Relaxed structures: I4/mmm In(101) on Cmcm TaB(001)

6 cells of In(101) on 4 of TaB(001), with [11-1] along [100]; the film is strained by +0.7% and −1.5% in the plane and +0.9% along its normal. The learned potential PET-MAD placed the film on the substrate, for up to three pairs of terminations. DFT then relaxed up to 6 Å on each side of the interface, with the rest of the substrate held and the rest of the film rigid, and the same atoms of each slab alone.

The interface (B32In30Ta32), relaxed in r2SCAN+rVV10:
94
Lattice="3.2729 0 0 0 17.327 0 0 0 38.4" pbc="T T F"
Ta 0 1.196 7.146
Ta 1.637 5.528 7.146
Ta 0 9.86 7.146
Ta 1.637 14.191 7.146
B 0.001 3.909 7.202
B 1.638 8.241 7.202
B 0.001 12.573 7.202
B 1.638 16.904 7.202
Ta 1.637 3.066 8.636
Ta 0.001 7.398 8.636
Ta 1.637 11.729 8.636
Ta 0.001 16.061 8.636
B 1.636 0.549 8.714
B 3.272 4.881 8.714
B 1.636 9.213 8.714
B 3.272 13.544 8.714
Ta 3.272 1.261 10.261
B 0 3.812 10.269
Ta 1.636 5.593 10.261
B 1.636 8.144 10.269
Ta 3.272 9.924 10.261
B 0 12.476 10.269
Ta 1.636 14.256 10.261
B 1.636 16.808 10.269
B 1.636 0.522 11.834
Ta 1.636 3.071 11.834
B 0 4.854 11.834
Ta 0 7.402 11.834
B 1.636 9.186 11.834
Ta 1.636 11.734 11.834
B 0 13.518 11.834
Ta 0 16.066 11.834
Ta 0 1.263 13.417
B 0 3.82 13.409
Ta 1.637 5.592 13.419
B 1.636 8.152 13.405
Ta 0 9.923 13.413
B 3.272 12.488 13.399
Ta 1.636 14.259 13.405
B 1.636 16.819 13.405
B 1.636 0.523 14.978
Ta 1.637 3.075 14.996
B 0 4.85 14.982
Ta 0 7.413 14.991
B 1.636 9.188 14.979
Ta 1.636 11.747 14.979
B 3.272 13.518 14.958
Ta 3.272 16.08 14.982
B 3.272 12.466 16.54
Ta 3.272 1.26 16.598
B 0.002 3.78 16.557
Ta 1.637 5.611 16.59
B 1.637 8.132 16.55
Ta 0 9.95 16.58
Ta 1.634 14.271 16.552
B 1.634 16.757 16.564
B 1.635 0.443 18.029
B 0.002 4.78 18.035
B 1.637 9.148 18.042
B 3.27 13.533 17.982
Ta 1.64 3.094 18.148
Ta 0.001 7.462 18.137
Ta 1.636 11.813 18.115
Ta 3.268 16.053 18.147
In 1.636 5.588 19.738
In 0.003 1.259 19.818
In 0.001 9.982 19.784
In 3.271 13.107 20.34
In 1.611 15.904 20.623
In 0.003 7.634 21.461
In 1.672 3.387 21.609
In 1.325 0.846 23.018
In 3.268 12.339 23.205
In 1.626 9.578 23.273
In 0.004 5.445 23.445
In 1.618 15.097 23.454
In 1.599 1.014 26.004
In 3.235 3.902 26.004
In 1.599 6.79 26.004
In 3.235 9.678 26.004
In 1.599 12.565 26.004
In 3.235 15.453 26.004
In 3.258 1.973 28.659
In 1.621 4.861 28.659
In 3.258 7.749 28.659
In 1.621 10.637 28.659
In 3.258 13.524 28.659
In 1.621 16.412 28.659
In 0.005 0.039 31.378
In 1.641 2.927 31.378
In 0.005 5.815 31.378
In 1.641 8.703 31.378
In 0.005 11.591 31.378
In 1.641 14.478 31.378

The strained slab of I4/mmm In(101) alone (In30), relaxed in r2SCAN+rVV10:
30
Lattice="3.2729 0 0 0 17.327 0 0 0 24" pbc="T T F"
In 1.683 4.798 6.64
In 0.056 7.685 6.642
In 1.681 10.57 6.641
In 0.053 13.459 6.64
In 1.696 16.349 6.65
In 0.074 1.909 6.657
In 0.027 5.785 9.35
In 0.028 11.555 9.349
In 0.034 0.003 9.358
In 1.687 2.898 9.354
In 1.668 8.669 9.352
In 1.658 14.439 9.351
In 1.666 0.986 11.987
In 0.029 3.874 11.987
In 1.666 6.762 11.987
In 0.029 9.65 11.987
In 1.666 12.538 11.987
In 0.029 15.426 11.987
In 0.052 1.946 14.642
In 1.688 4.833 14.642
In 0.052 7.721 14.642
In 1.688 10.609 14.642
In 0.052 13.497 14.642
In 1.688 16.385 14.642
In 0.072 0.011 17.36
In 1.708 2.899 17.36
In 0.072 5.787 17.36
In 1.708 8.675 17.36
In 0.072 11.563 17.36
In 1.708 14.451 17.36
